Relaxed surfaces of MnFe4 (Fmmm)

Miller indices refer to the conventional cell with roughly a = 2.8 Å, b = 4.0 Å, c = 20.1 Å. A slab's termination, or an adsorbate's site, needn't be the most stable one. Unless it was free, the lattice is the bulk crystal's, which may come from another functional.

A (115) slab (48 Fe and 12 Mn atoms), relaxed in r2SCAN:
60
Lattice="2.513 0 0 -1.2949 23.3788 0 0 0 24.6207" pbc="T T F"
Mn 0.213 10.482 6.893
Mn 0.822 22.171 6.893
Fe 0.636 7.905 7.196
Fe 1.245 19.595 7.196
Fe 0.928 1.099 7.292
Fe -0.004 3.357 7.269
Fe 1.607 5.648 7.264
Fe 1.537 12.789 7.292
Fe 0.605 15.047 7.269
Fe -0.297 17.337 7.264
Mn 1.697 9.255 9.031
Mn -0.207 20.945 9.031
Fe -0.077 6.818 9.235
Fe 0.709 11.576 9.213
Fe 0.532 18.507 9.235
Fe -1.195 23.266 9.213
Fe 1.757 2.193 9.289
Fe 0.85 4.497 9.285
Fe -0.147 13.882 9.289
Fe 1.459 16.187 9.285
Mn 0.908 8.015 11.212
Fe -0.026 10.367 11.245
Mn -0.996 19.704 11.212
Fe 0.583 22.056 11.245
Fe 1.008 0.978 11.289
Fe 0.125 3.305 11.327
Fe 1.72 5.615 11.299
Fe 1.617 12.667 11.289
Fe 0.734 14.994 11.327
Fe -0.184 17.304 11.299
Fe 1.92 2.095 13.34
Fe 1.778 9.16 13.303
Fe 0.881 11.455 13.301
Fe 0.016 13.784 13.34
Fe -0.126 20.849 13.303
Fe -1.023 23.144 13.301
Fe 1.047 4.408 13.379
Mn 0.104 6.752 13.355
Fe -0.857 16.097 13.379
Mn 0.713 18.442 13.355
Fe 0.137 10.258 15.327
Fe 0.746 21.947 15.327
Fe 1.175 0.884 15.35
Fe 0.347 3.208 15.428
Fe 1.034 7.943 15.378
Fe 1.784 12.573 15.35
Fe 0.956 14.898 15.428
Fe -0.87 19.632 15.378
Mn 1.855 5.509 15.539
Mn -0.049 17.199 15.539
Fe 1.848 9.082 17.337
Fe -0.056 20.772 17.337
Fe 2.057 1.948 17.371
Fe 0.303 6.845 17.431
Fe 0.98 11.374 17.358
Fe 0.153 13.637 17.371
Fe 0.912 18.535 17.431
Fe -0.923 23.064 17.358
Mn 1.042 4.275 17.739
Mn -0.862 15.964 17.739

A (100) slab (64 Fe and 16 Mn atoms), relaxed in r2SCAN:
80
Lattice="4.0473 0 0 0 20.0652 0 0 0 24.7096" pbc="T T F"
Mn 0 0.022 6.705
Mn 2.024 10.054 6.705
Fe 0 7.816 7.13
Fe 2.024 17.849 7.13
Fe 2.024 2.264 7.194
Fe 0 3.987 7.239
Fe 0 12.297 7.194
Fe 2.024 14.019 7.239
Fe 2.024 5.917 7.259
Fe 0 15.95 7.259
Mn 0 10.002 8.414
Mn 2.024 20.035 8.414
Fe 2.024 8.04 8.501
Fe 0 18.073 8.501
Fe 0 2.027 8.569
Fe 2.024 12.06 8.569
Fe 2.024 4.035 8.724
Fe 0 5.997 8.679
Fe 0 14.068 8.724
Fe 2.024 16.03 8.679
Mn 0 0 10.053
Fe 2.024 2.023 10.092
Fe 0 8.024 10.053
Mn 2.024 10.032 10.053
Fe 0 12.055 10.092
Fe 2.024 18.057 10.053
Fe 0 3.998 10.162
Fe 2.024 6.053 10.154
Fe 2.024 14.031 10.162
Fe 0 16.085 10.154
Fe 0 2.033 11.605
Fe 2.024 4.015 11.62
Fe 0 6.029 11.618
Fe 2.024 8.025 11.594
Mn 0 10.019 11.59
Fe 2.024 12.066 11.605
Fe 0 14.048 11.62
Fe 2.024 16.062 11.618
Fe 0 18.057 11.594
Mn 2.024 20.052 11.59
Fe 2.024 2.033 13.105
Fe 0 4.015 13.09
Fe 2.024 6.029 13.091
Fe 0 8.025 13.116
Mn 2.024 10.019 13.12
Fe 0 12.066 13.105
Fe 2.024 14.048 13.09
Fe 0 16.062 13.091
Fe 2.024 18.057 13.116
Mn 0 20.052 13.12
Fe 2.024 3.998 14.548
Fe 0 14.031 14.548
Fe 0 2.023 14.618
Fe 0 6.053 14.556
Fe 2.024 12.055 14.618
Fe 2.024 16.085 14.556
Mn 2.024 0 14.657
Fe 2.024 8.024 14.657
Mn 0 10.032 14.657
Fe 0 18.057 14.657
Fe 0 4.035 15.986
Fe 2.024 5.997 16.031
Fe 2.024 14.068 15.986
Fe 0 16.03 16.031
Fe 2.024 2.027 16.14
Fe 0 12.06 16.14
Fe 0 8.04 16.208
Fe 2.024 18.073 16.208
Mn 2.024 10.002 16.295
Mn 0 20.035 16.295
Fe 0 2.264 17.516
Fe 2.024 3.987 17.471
Fe 0 5.917 17.45
Fe 2.024 12.297 17.516
Fe 0 14.019 17.471
Fe 2.024 15.95 17.45
Fe 2.024 7.816 17.58
Fe 0 17.849 17.58
Mn 2.024 0.022 18.004
Mn 0 10.054 18.004

A (113) slab (40 Fe and 10 Mn atoms), relaxed in r2SCAN:
50
Lattice="2.513 0 0 -0.2743 21.3175 0 0 0 25.1158" pbc="T T F"
Fe 2.052 6.284 7.349
Fe 1.914 16.942 7.349
Fe 0.544 4.047 7.686
Fe 0.406 14.706 7.686
Mn 1.654 1.664 7.791
Mn 1.516 12.323 7.791
Fe 2.022 9.822 8.484
Fe 1.884 20.481 8.484
Fe 0.604 7.691 9.038
Fe 0.467 18.35 9.038
Fe 1.445 5.427 9.486
Fe 1.308 16.086 9.486
Fe 2.301 3.142 9.814
Fe 2.163 13.801 9.814
Mn 0.695 0.797 10.118
Mn 0.557 11.455 10.118
Fe 1.424 9.16 10.783
Fe 1.287 19.818 10.783
Fe 2.354 6.894 11.279
Fe 2.217 17.553 11.279
Fe 0.711 4.587 11.664
Fe 0.574 15.246 11.664
Fe 1.575 2.32 12.043
Fe 1.438 12.978 12.043
Mn 2.5 0.004 12.534
Mn 2.363 10.663 12.534
Fe 0.772 8.366 13.071
Fe 0.634 19.025 13.071
Fe 1.644 6.076 13.457
Fe 1.507 16.735 13.457
Fe -0.007 3.765 13.841
Fe -0.144 14.424 13.841
Fe 0.892 1.511 14.337
Fe 0.755 12.17 14.337
Mn 1.676 9.857 14.947
Mn 1.539 20.516 14.947
Fe 0.088 7.542 15.319
Fe -0.049 18.2 15.319
Fe 0.923 5.235 15.64
Fe 0.786 15.894 15.64
Fe 1.756 2.96 16.075
Fe 1.618 13.618 16.075
Fe 0.293 0.856 16.622
Fe 0.156 11.515 16.622
Mn 0.935 8.989 17.329
Mn 0.798 19.648 17.329
Fe 1.849 6.578 17.458
Fe 1.712 17.237 17.458
Fe 0.322 4.332 17.782
Fe 0.185 14.991 17.782

A (101) slab (64 Fe and 16 Mn atoms), relaxed in r2SCAN:
80
Lattice="4.0473 0 0 0 20.2853 0 0 0 25.778" pbc="T T F"
Fe 0 6.203 7.242
Fe 0 16.345 7.242
Mn 0 0.091 7.326
Mn 0 10.234 7.326
Fe 2.024 7.98 7.441
Fe 2.024 18.123 7.441
Fe 2.024 2.249 8.113
Fe 2.024 12.391 8.113
Fe 0 3.978 8.384
Fe 0 14.121 8.384
Fe 2.024 5.858 8.601
Fe 2.024 16.001 8.601
Fe 0 7.974 8.813
Fe 0 18.117 8.813
Mn 2.024 9.965 9.01
Mn 2.024 20.108 9.01
Fe 0 1.817 9.442
Fe 0 11.96 9.442
Fe 2.024 3.765 9.888
Fe 2.024 13.908 9.888
Fe 0 5.744 10.105
Fe 0 15.887 10.105
Fe 2.024 7.73 10.31
Fe 2.024 17.873 10.31
Mn 0 9.714 10.62
Mn 0 19.857 10.62
Fe 2.024 1.583 10.947
Fe 2.024 11.726 10.947
Fe 0 3.528 11.289
Fe 0 13.671 11.289
Fe 2.024 5.542 11.584
Fe 2.024 15.685 11.584
Fe 0 7.494 11.833
Fe 0 17.636 11.833
Mn 2.024 9.485 12.133
Mn 2.024 19.628 12.133
Fe 0 1.357 12.444
Fe 0 11.5 12.444
Fe 2.024 3.314 12.743
Fe 2.024 13.457 12.743
Fe 0 5.305 13.036
Fe 0 15.447 13.036
Fe 2.024 7.274 13.344
Fe 2.024 17.417 13.344
Mn 0 9.256 13.644
Mn 0 19.399 13.644
Fe 2.024 1.135 13.938
Fe 2.024 11.278 13.938
Fe 0 3.085 14.194
Fe 0 13.227 14.194
Fe 2.024 5.088 14.492
Fe 2.024 15.23 14.492
Fe 0 7.054 14.853
Fe 0 17.197 14.853
Mn 2.024 9.017 15.164
Mn 2.024 19.16 15.164
Fe 0 0.907 15.437
Fe 0 11.05 15.437
Fe 2.024 2.861 15.662
Fe 2.024 13.004 15.662
Fe 0 4.865 15.915
Fe 0 15.007 15.915
Fe 2.024 6.815 16.392
Fe 2.024 16.957 16.392
Mn 0 8.741 16.768
Mn 0 18.883 16.768
Fe 2.024 0.654 16.914
Fe 2.024 10.797 16.914
Fe 0 2.755 17.143
Fe 0 12.898 17.143
Fe 2.024 4.577 17.38
Fe 2.024 14.72 17.38
Fe 0 6.399 17.751
Fe 0 16.542 17.751
Fe 0 0.664 18.286
Fe 0 10.807 18.286
Fe 2.024 2.311 18.528
Mn 2.024 8.507 18.452
Fe 2.024 12.453 18.528
Mn 2.024 18.65 18.452

A (111) slab (40 Fe and 10 Mn atoms), relaxed in r2SCAN with the first 18 atoms held:
50
Lattice="2.513 0 0 0.7462 20.2082 0 0 0 25.7152" pbc="T T F"
Fe 0.883 5.826 10.95
Fe 2.513 15.93 10.95
Mn 0.883 9.815 11.427
Mn 2.513 19.919 11.427
Fe 1.767 3.708 11.905
Fe 0.883 13.812 11.905
Fe 1.767 7.645 12.376
Fe 0.883 17.749 12.376
Fe 0.137 1.609 12.863
Fe 1.767 11.713 12.863
Fe 2.65 5.541 13.333
Fe 1.767 15.645 13.333
Mn 2.65 9.53 13.81
Mn 1.767 19.634 13.81
Fe 1.021 3.423 14.288
Fe 2.65 13.527 14.288
Fe 1.021 7.36 14.759
Fe 2.65 17.464 14.759
Fe 0.546 4.323 7.299
Fe 2.176 14.427 7.299
Fe 0.488 8.076 7.675
Fe 2.118 18.18 7.675
Fe 1.508 2.233 8.149
Fe 0.624 12.337 8.149
Fe 1.63 6.102 8.62
Fe 0.747 16.206 8.62
Mn 1.654 10.079 8.829
Mn 0.77 20.183 8.829
Fe 2.468 3.985 9.577
Fe 1.584 14.089 9.577
Fe 2.46 7.943 10.012
Fe 1.576 18.047 10.012
Fe 0.821 1.858 10.462
Fe 2.451 11.963 10.462
Fe 1.945 1.31 15.258
Fe 1.062 11.414 15.258
Fe 1.915 5.245 15.69
Fe 1.031 15.349 15.69
Mn 1.98 9.214 16.272
Mn 1.096 19.319 16.272
Fe 0.263 3.125 16.678
Fe 1.892 13.229 16.678
Fe 2.761 7.011 17.187
Fe 1.878 17.115 17.187
Fe 1.312 1.089 17.582
Fe 0.429 11.193 17.582
Fe 1.335 4.933 18.004
Fe 2.965 15.037 18.004
Mn 1.342 8.764 18.722
Mn 2.972 18.868 18.722

A (102) slab (64 Fe and 16 Mn atoms), relaxed in r2SCAN:
80
Lattice="4.0473 0 0 0 20.9316 0 0 0 25.4444" pbc="T T F"
Fe 0 9.348 7.084
Fe 2.024 19.814 7.084
Mn 0 0.903 7.343
Mn 2.024 11.369 7.343
Fe 2.024 5.33 7.596
Fe 0 15.796 7.596
Fe 0 7.075 8.097
Fe 2.024 17.541 8.097
Fe 2.024 2.992 8.329
Fe 0 13.457 8.329
Fe 2.024 8.926 8.42
Fe 0 19.392 8.42
Fe 0 4.694 8.874
Fe 2.024 15.16 8.874
Mn 2.024 0.482 8.965
Mn 0 10.947 8.965
Fe 2.024 6.642 9.532
Fe 0 17.108 9.532
Fe 0 2.37 9.662
Fe 2.024 12.836 9.662
Fe 0 8.565 9.967
Fe 2.024 19.03 9.967
Fe 2.024 4.304 10.325
Fe 0 14.77 10.325
Mn 2.024 10.446 10.495
Mn 0 20.911 10.495
Fe 0 6.214 10.925
Fe 2.024 16.68 10.925
Fe 2.024 1.973 11.084
Fe 0 12.439 11.084
Fe 2.024 8.123 11.464
Fe 0 18.589 11.464
Fe 0 3.854 11.699
Fe 2.024 14.32 11.699
Mn 0 10.047 11.981
Mn 2.024 20.513 11.981
Fe 2.024 5.788 12.333
Fe 0 16.254 12.333
Fe 0 1.536 12.546
Fe 2.024 12.002 12.546
Fe 0 7.693 12.913
Fe 2.024 18.159 12.913
Fe 2.024 3.423 13.113
Fe 0 13.888 13.113
Mn 2.024 9.614 13.471
Mn 0 20.08 13.471
Fe 0 5.351 13.732
Fe 2.024 15.817 13.732
Fe 2.024 1.098 13.984
Fe 0 11.564 13.984
Fe 2.024 7.252 14.358
Fe 0 17.718 14.358
Fe 0 2.992 14.518
Fe 2.024 13.458 14.518
Mn 0 9.21 14.975
Mn 2.024 19.676 14.975
Fe 2.024 4.92 15.127
Fe 0 15.386 15.127
Fe 0 0.649 15.483
Fe 2.024 11.114 15.483
Fe 0 6.841 15.816
Fe 2.024 17.307 15.816
Fe 2.024 2.57 15.893
Fe 0 13.035 15.893
Mn 2.024 8.625 16.474
Mn 0 19.091 16.474
Fe 0 4.5 16.595
Fe 2.024 14.966 16.595
Fe 2.024 0.352 16.992
Fe 0 10.818 16.992
Fe 2.024 6.202 17.158
Fe 0 16.668 17.158
Fe 0 2.113 17.327
Fe 2.024 12.579 17.327
Fe 2.024 3.774 17.868
Fe 0 14.24 17.868
Mn 0 8.175 18.105
Mn 2.024 18.641 18.105
Fe 2.024 10.292 18.241
Fe 0 20.757 18.241

A (117) slab (48 Fe and 12 Mn atoms), relaxed in r2SCAN:
60
Lattice="2.513 0 0 0.1975 26.1681 0 0 0 24.963" pbc="T T F"
Fe 1.453 9.742 7.311
Fe 0.295 22.826 7.311
Mn 1.141 1.568 7.617
Fe 0.361 12.011 7.555
Mn 2.496 14.652 7.617
Fe 1.716 25.095 7.555
Fe 2.466 3.825 8.353
Fe 1.308 16.909 8.353
Fe 1.523 6.104 8.632
Fe 0.365 19.188 8.632
Fe 0.52 8.33 9.061
Fe 1.875 21.414 9.061
Fe 2.148 10.649 9.389
Fe 0.99 23.733 9.389
Mn 0.088 0.044 9.543
Mn 1.443 13.128 9.543
Fe 1.632 2.341 10.06
Fe 0.475 15.425 10.06
Fe 0.776 4.619 10.486
Fe 2.132 17.703 10.486
Fe 2.343 6.876 10.881
Fe 1.185 19.96 10.881
Fe 1.4 9.159 11.245
Fe 0.242 22.243 11.245
Mn 0.62 11.571 11.502
Mn 1.975 24.655 11.502
Fe 0.893 0.831 11.874
Fe 2.248 13.915 11.874
Fe 2.531 3.099 12.277
Fe 1.373 16.183 12.277
Fe 1.633 5.376 12.705
Fe 0.475 18.46 12.705
Fe 0.719 7.646 13.086
Fe 2.074 20.73 13.086
Mn 2.348 9.985 13.423
Mn 1.19 23.069 13.423
Fe 1.543 12.399 13.702
Fe 0.385 25.483 13.702
Fe 1.79 1.587 14.074
Fe 0.633 14.671 14.074
Fe 0.888 3.858 14.507
Fe 2.243 16.942 14.507
Fe 2.55 6.15 14.937
Fe 1.392 19.234 14.937
Mn 1.53 8.415 15.379
Mn 0.372 21.499 15.379
Fe 0.78 10.895 15.571
Fe 2.135 23.979 15.571
Fe 1.056 0.109 15.865
Fe 2.412 13.193 15.865
Fe 0.099 2.331 16.313
Fe 1.454 15.415 16.313
Fe 1.77 4.622 16.671
Fe 0.613 17.706 16.671
Mn 0.705 6.883 17.37
Fe 2.503 9.541 17.417
Mn 2.06 19.967 17.37
Fe 1.345 22.625 17.417
Fe 1.467 11.8 17.632
Fe 0.309 24.884 17.632

A (110) slab (40 Fe and 10 Mn atoms), relaxed in r2SCAN:
50
Lattice="2.513 0 0 0 20.0652 0 0 0 25.0784" pbc="T T F"
Mn 2.25 19.968 7.069
Fe 2.301 7.756 7.206
Fe 2.43 12.327 7.206
Fe 2.342 16.107 7.231
Fe 2.266 4.002 7.328
Mn 0.988 9.981 7.912
Fe 0.922 14.17 8.349
Fe 0.899 18.04 8.319
Fe 0.734 2.036 8.381
Fe 0.84 5.928 8.442
Fe 1.709 12.094 9.425
Fe 1.67 7.982 9.51
Fe 1.673 3.959 9.649
Fe 1.799 16.101 9.584
Mn 1.66 20.057 9.586
Mn 0.227 10.037 10.502
Fe 0.154 14.069 10.718
Fe 0.054 2.011 10.843
Fe 0.059 5.993 10.796
Fe 0.184 18.067 10.779
Fe 1.021 12.085 11.839
Fe 0.936 8.014 11.9
Fe 1.074 16.063 11.939
Fe 0.963 4.001 12.01
Mn 0.978 -0.001 12.085
Mn 1.947 10.032 12.993
Fe 1.85 6.03 13.14
Fe 1.962 14.033 13.069
Fe 1.903 2.053 13.239
Fe 1.988 18.046 13.179
Fe 0.358 12.044 14.235
Fe 0.228 8.035 14.3
Fe 0.352 16.026 14.282
Fe 0.258 4.037 14.36
Mn 0.185 0.005 14.576
Fe 1.251 13.992 15.429
Fe 1.126 6.069 15.495
Mn 1.266 10.024 15.492
Fe 1.255 18.015 15.569
Fe 1.215 2.061 15.653
Fe 2.085 15.961 16.637
Fe 2.002 4.137 16.729
Fe 2.191 12.068 16.697
Fe 2.025 8.007 16.759
Mn 1.937 20.013 17.165
Fe 0.582 6.073 17.848
Fe 0.659 14.035 17.751
Fe 0.494 2.294 17.872
Fe 0.624 17.789 17.873
Mn 0.674 9.935 18.009
